Relaxed structures from a DFT study of these cases:
- TiI4 adsorbed on bare TiN(100)
- the reaction TiI4 → TiI3* + I* on bare TiN(100)

They can include metastable forms and reference structures, such as a clean host or a free molecule. Learned potentials proposed many of the starting structures, and made any amorphous part.

A slab (I4N52Ti53), relaxed in r2SCAN+rVV10 with the first 52 atoms held:
109
Lattice="10.77 0 0 0 10.77 0 0 0 25" pbc="T T F"
N 0 0 6
Ti 2.071 0.414 6
N 4.142 0.828 6
Ti 6.214 1.243 6
N 8.285 1.657 6
Ti 10.356 2.071 6
N 1.657 2.485 6
Ti 3.728 2.9 6
N 5.799 3.314 6
Ti 7.87 3.728 6
N 9.942 4.142 6
Ti 1.243 4.557 6
N 3.314 4.971 6
Ti 5.385 5.385 6
N 7.456 5.799 6
Ti 9.527 6.214 6
N 0.828 6.628 6
Ti 2.9 7.042 6
N 4.971 7.456 6
Ti 7.042 7.87 6
N 9.113 8.285 6
Ti 0.414 8.699 6
N 2.485 9.113 6
Ti 4.557 9.527 6
N 6.628 9.942 6
Ti 8.699 10.356 6
Ti 0 0 8.112
N 2.071 0.414 8.112
Ti 4.142 0.828 8.112
N 6.214 1.243 8.112
Ti 8.285 1.657 8.112
N 10.356 2.071 8.112
Ti 1.657 2.485 8.112
N 3.728 2.9 8.112
Ti 5.799 3.314 8.112
N 7.87 3.728 8.112
Ti 9.942 4.142 8.112
N 1.243 4.557 8.112
Ti 3.314 4.971 8.112
N 5.385 5.385 8.112
Ti 7.456 5.799 8.112
N 9.527 6.214 8.112
Ti 0.828 6.628 8.112
N 2.9 7.042 8.112
Ti 4.971 7.456 8.112
N 7.042 7.87 8.112
Ti 9.113 8.285 8.112
N 0.414 8.699 8.112
Ti 2.485 9.113 8.112
N 4.557 9.527 8.112
Ti 6.628 9.942 8.112
N 8.699 10.356 8.112
Ti 2.053 0.38 10.229
N 4.14 0.826 10.241
Ti 6.221 1.244 10.222
N 8.287 1.655 10.24
Ti 10.359 2.049 10.223
N 1.658 2.483 10.24
Ti 3.73 2.891 10.221
N 5.799 3.314 10.235
Ti 7.868 3.736 10.221
N 9.941 4.145 10.24
Ti 1.241 4.578 10.223
N 3.312 4.973 10.24
Ti 5.377 5.382 10.221
N 7.459 5.801 10.241
Ti 9.545 6.248 10.228
Ti 2.864 7.06 10.229
N 4.968 7.455 10.24
Ti 7.063 7.874 10.222
Ti 4.535 9.524 10.222
N 6.631 9.942 10.24
Ti 8.734 10.338 10.229
N 0.823 6.64 10.271
N 9.125 8.29 10.271
N 2.473 9.109 10.27
N 0.005 10.757 10.271
Ti 0.414 8.698 10.464
Ti 4.151 0.844 12.237
Ti 8.268 1.666 12.237
Ti 1.67 2.496 12.232
Ti 5.799 3.313 12.235
Ti 9.929 4.131 12.232
Ti 3.331 4.963 12.237
Ti 7.448 5.782 12.237
Ti 4.982 7.444 12.232
Ti 6.616 9.954 12.231
N 2.09 0.438 12.328
N 10.347 2.111 12.311
N 1.251 4.518 12.311
N 9.508 6.189 12.328
N 2.924 7.022 12.328
N 7.003 7.862 12.312
N 4.596 9.536 12.311
N 8.674 10.375 12.328
Ti 10.759 0.072 12.379
N 6.213 1.246 12.384
N 3.732 2.901 12.383
N 7.866 3.727 12.383
N 5.386 5.381 12.383
Ti 0.839 6.555 12.379
Ti 9.04 8.273 12.379
Ti 2.558 9.124 12.379
N 0.414 8.698 12.556
Ti 0.415 8.697 14.521
I 10.669 0.563 15.215
I 0.93 6.061 15.216
I 8.549 8.182 15.215
I 3.052 9.212 15.215

A slab (I4N52Ti53, net moment 0.9 μB), relaxed in r2SCAN+rVV10 with the first 52 atoms held:
109
Lattice="10.77 0 0 0 10.77 0 0 0 25" pbc="T T F"
N 0 0 6
Ti 2.071 0.414 6
N 4.142 0.828 6
Ti 6.214 1.243 6
N 8.285 1.657 6
Ti 10.356 2.071 6
N 1.657 2.485 6
Ti 3.728 2.9 6
N 5.799 3.314 6
Ti 7.87 3.728 6
N 9.942 4.142 6
Ti 1.243 4.557 6
N 3.314 4.971 6
Ti 5.385 5.385 6
N 7.456 5.799 6
Ti 9.527 6.214 6
N 0.828 6.628 6
Ti 2.9 7.042 6
N 4.971 7.456 6
Ti 7.042 7.87 6
N 9.113 8.285 6
Ti 0.414 8.699 6
N 2.485 9.113 6
Ti 4.557 9.527 6
N 6.628 9.942 6
Ti 8.699 10.356 6
Ti 0 0 8.112
N 2.071 0.414 8.112
Ti 4.142 0.828 8.112
N 6.214 1.243 8.112
Ti 8.285 1.657 8.112
N 10.356 2.071 8.112
Ti 1.657 2.485 8.112
N 3.728 2.9 8.112
Ti 5.799 3.314 8.112
N 7.87 3.728 8.112
Ti 9.942 4.142 8.112
N 1.243 4.557 8.112
Ti 3.314 4.971 8.112
N 5.385 5.385 8.112
Ti 7.456 5.799 8.112
N 9.527 6.214 8.112
Ti 0.828 6.628 8.112
N 2.9 7.042 8.112
Ti 4.971 7.456 8.112
N 7.042 7.87 8.112
Ti 9.113 8.285 8.112
N 0.414 8.699 8.112
Ti 2.485 9.113 8.112
N 4.557 9.527 8.112
Ti 6.628 9.942 8.112
N 8.699 10.356 8.112
Ti 2.054 0.38 10.226
N 4.14 0.826 10.241
Ti 6.222 1.245 10.222
N 8.287 1.655 10.242
Ti 10.359 2.048 10.224
N 1.658 2.483 10.241
Ti 3.731 2.892 10.221
N 5.799 3.314 10.236
Ti 7.868 3.736 10.222
N 9.941 4.145 10.241
Ti 1.24 4.58 10.224
N 3.311 4.973 10.241
Ti 5.377 5.383 10.222
N 7.459 5.802 10.242
Ti 9.544 6.248 10.226
Ti 2.865 7.059 10.226
N 4.968 7.456 10.241
Ti 7.065 7.874 10.224
Ti 4.533 9.524 10.224
N 6.63 9.942 10.241
Ti 8.733 10.339 10.226
N 0.824 6.64 10.269
N 9.125 8.29 10.269
N 2.473 9.108 10.269
N 0.005 10.758 10.269
Ti 0.414 8.699 10.459
Ti 4.149 0.844 12.24
Ti 8.269 1.664 12.24
Ti 1.669 2.499 12.235
Ti 5.799 3.314 12.237
Ti 9.93 4.129 12.235
Ti 3.33 4.964 12.24
Ti 7.449 5.783 12.24
Ti 4.984 7.445 12.235
Ti 6.614 9.953 12.235
N 2.089 0.436 12.324
N 10.348 2.11 12.311
N 1.251 4.518 12.311
N 9.509 6.192 12.324
N 2.921 7.024 12.325
N 7.004 7.862 12.311
N 4.595 9.536 12.311
N 8.677 10.374 12.324
Ti 10.76 0.08 12.374
N 6.213 1.246 12.382
N 3.732 2.9 12.382
N 7.867 3.728 12.382
N 5.385 5.381 12.382
Ti 0.838 6.548 12.374
Ti 9.033 8.275 12.374
Ti 2.565 9.123 12.374
N 0.414 8.699 12.578
Ti 0.414 8.701 14.558
I 10.665 0.597 15.209
I 0.933 6.034 15.209
I 8.518 8.181 15.209
I 3.081 9.217 15.209
